Relaxed surfaces of KCu4Se3 (P4/mmm)

Miller indices refer to the conventional cell with roughly a = 4.0 Å, c = 9.7 Å. A slab's termination, or an adsorbate's site, needn't be the most stable one. Unless it was free, the lattice is the bulk crystal's, which may come from another functional.

A (102) slab (16 Cu, 4 K and 12 Se atoms), relaxed in r2SCAN with the first 14 atoms held:
32
Lattice="3.9756 0 0 0 12.6456 0 0 0 26.8222" pbc="T T F"
Cu 0 3.802 11.314
Se 1.988 10.424 11.555
Se 0 1.323 11.865
K 0 7.646 11.865
Se 1.988 4.868 12.175
Cu 0 11.49 12.417
Cu 1.988 2.553 12.859
Cu 1.988 10.24 13.963
Cu 0 1.303 14.405
Se 1.988 7.925 14.647
K 0 5.146 14.957
Se 0 11.469 14.957
Se 1.988 2.368 15.267
Cu 0 8.99 15.508
Se 1.988 0.256 8.357
Se 0 3.873 8.565
Cu 1.988 2.598 8.818
Cu 0 6.253 8.756
K 0 10.142 8.802
Se 1.988 7.43 8.949
Cu 0 1.105 9.354
Cu 1.988 5.042 9.781
Cu 1.988 0.072 10.795
Cu 1.988 0.075 16.027
Cu 1.988 7.751 17.041
Cu 0 11.688 17.468
Se 1.988 5.362 17.873
K 0 2.65 18.02
Cu 1.988 10.195 18.004
Cu 0 6.54 18.067
Se 0 8.919 18.257
Se 1.988 12.537 18.465

A (103) slab (40 Cu, 10 K and 30 Se atoms), relaxed in r2SCAN with the first 26 atoms held:
80
Lattice="7.9512 0 0 0 15.4576 0 0 0 28.205" pbc="T T F"
Se 1.988 6.539 12.586
Se 5.963 6.539 12.586
Cu 1.988 4.133 12.793
Cu 5.963 4.133 12.793
K 0 9.323 12.838
K 3.976 9.323 12.838
Cu 1.988 14.512 12.883
Cu 5.963 14.512 12.883
Se 1.988 12.107 13.09
Se 5.963 12.107 13.09
Se 0 0.06 14.103
Se 3.976 0.06 14.103
Cu 0 2.6 14.058
Cu 3.976 2.6 14.058
Cu 0 12.978 14.147
Cu 3.976 12.978 14.147
Se 1.988 3.471 15.115
Se 5.963 3.471 15.115
Cu 1.988 1.066 15.322
Cu 5.963 1.066 15.322
K 0 6.255 15.367
K 3.976 6.255 15.367
Cu 1.988 11.445 15.412
Cu 5.963 11.445 15.412
Se 1.988 9.039 15.619
Se 5.963 9.039 15.619
K 0 0.483 7.992
Se 1.979 3.002 8.113
Se 5.973 3.002 8.113
Se 0 6.469 8.743
Se 3.976 6.549 8.721
Cu 2.032 5.239 8.909
Cu 5.919 5.239 8.909
Cu 3.976 3.591 9.215
Cu 0 3.766 9.221
Cu 0 8.718 9.508
Cu 3.976 8.795 9.485
Se 1.974 9.886 9.912
Se 5.977 9.886 9.912
Cu 2.006 2.096 10.354
Cu 5.946 2.096 10.354
Cu 2.016 7.469 10.356
Cu 5.935 7.469 10.356
K 3.976 12.48 10.395
K 0 12.433 10.499
Se 1.98 15.132 10.536
Se 5.972 15.132 10.536
Cu 3.976 6.073 11.18
Cu 0 6.165 11.189
Cu 0 0.635 11.602
Cu 3.976 0.632 11.551
Se 0 3.1 11.645
Se 3.976 3.102 11.652
Se 0 12.476 16.553
Se 3.976 12.478 16.56
Cu 3.976 14.943 16.603
Cu 0 14.946 16.654
Cu 3.976 9.413 17.016
Cu 0 9.505 17.025
Se 1.996 0.446 17.669
Se 5.955 0.446 17.669
K 3.976 3.145 17.706
K 0 3.097 17.81
Cu 1.96 8.109 17.849
Cu 5.991 8.109 17.849
Cu 1.97 13.482 17.851
Cu 5.981 13.482 17.851
Se 2.002 5.692 18.293
Se 5.95 5.692 18.293
Cu 0 6.783 18.72
Cu 3.976 6.86 18.697
Cu 3.976 11.812 18.984
Cu 0 11.987 18.99
Cu 1.943 10.339 19.296
Cu 6.008 10.339 19.296
Se 0 9.029 19.484
Se 3.976 9.109 19.462
Se 1.997 12.576 20.092
Se 5.954 12.576 20.092
K 3.976 15.095 20.213

A (101) slab (24 Cu, 6 K and 18 Se atoms), relaxed in r2SCAN with the first 18 atoms held:
48
Lattice="7.9512 0 0 0 10.6064 0 0 0 26.6172" pbc="T T F"
K 0 9.116 11.466
K 3.976 9.116 11.466
Cu 0 5.279 12.058
Cu 3.976 5.279 12.058
Se 1.988 6.549 12.572
Se 5.963 6.549 12.572
Cu 1.988 1.602 12.716
Cu 5.963 1.602 12.716
Se 0 3.068 13.309
Se 3.976 3.068 13.309
Cu 1.988 4.534 13.901
Cu 5.963 4.534 13.901
Se 1.988 10.193 14.045
Se 5.963 10.193 14.045
Cu 0 0.857 14.559
Cu 3.976 0.857 14.559
K 0 7.626 15.151
K 3.976 7.626 15.151
K 0 10.531 7.865
Se 1.996 8.094 8.775
Se 5.955 8.094 8.775
Cu 0 6.941 8.865
Cu 3.976 6.915 8.891
Se 0 4.608 9.283
Se 3.976 4.587 9.373
Cu 1.953 3.503 10.004
Cu 5.999 3.503 10.004
Cu 1.967 6.072 10.222
Cu 5.984 6.072 10.222
Se 2.002 1.136 10.273
Se 5.949 1.136 10.273
Cu 3.976 2.298 10.933
Cu 0 2.19 10.987
Cu 3.976 3.946 15.63
Cu 0 3.837 15.684
Se 1.973 4.999 16.345
Se 5.978 4.999 16.345
Cu 2.008 0.064 16.396
Cu 5.943 0.064 16.396
Cu 2.023 2.633 16.613
Cu 5.928 2.633 16.613
Se 0 1.549 17.244
Se 3.976 1.528 17.335
Cu 0 9.827 17.726
Se 1.98 8.648 17.843
Se 5.971 8.648 17.843
Cu 3.976 9.802 17.752
K 3.976 6.211 18.752

A (001) slab (16 Cu, 4 K and 12 Se atoms), relaxed in r2SCAN:
32
Lattice="5.6223 0 0 0 5.6223 0 0 0 35.2263" pbc="T T F"
K 0 0 8.256
Se 2.811 0 9.73
Se 0 2.811 9.73
Cu 1.464 1.464 11.102
Cu 4.158 1.464 11.102
Cu 1.464 4.158 11.102
Cu 4.158 4.158 11.102
Se 0 0 12.639
Se 2.811 2.811 12.744
Cu 1.362 1.362 14.278
Cu 4.26 1.362 14.278
Cu 1.362 4.26 14.278
Cu 4.26 4.26 14.278
Se 2.811 0 15.648
Se 0 2.811 15.648
K 0 0 17.621
K 2.811 2.811 17.605
Se 2.811 0 19.578
Se 0 2.811 19.578
Cu 1.449 1.449 20.949
Cu 4.173 1.449 20.949
Cu 1.449 4.173 20.949
Cu 4.173 4.173 20.949
Se 0 0 22.483
Se 2.811 2.811 22.587
Cu 1.347 1.347 24.124
Cu 4.275 1.347 24.124
Cu 1.347 4.275 24.124
Cu 4.275 4.275 24.124
Se 2.811 0 25.496
Se 0 2.811 25.496
K 2.811 2.811 26.971
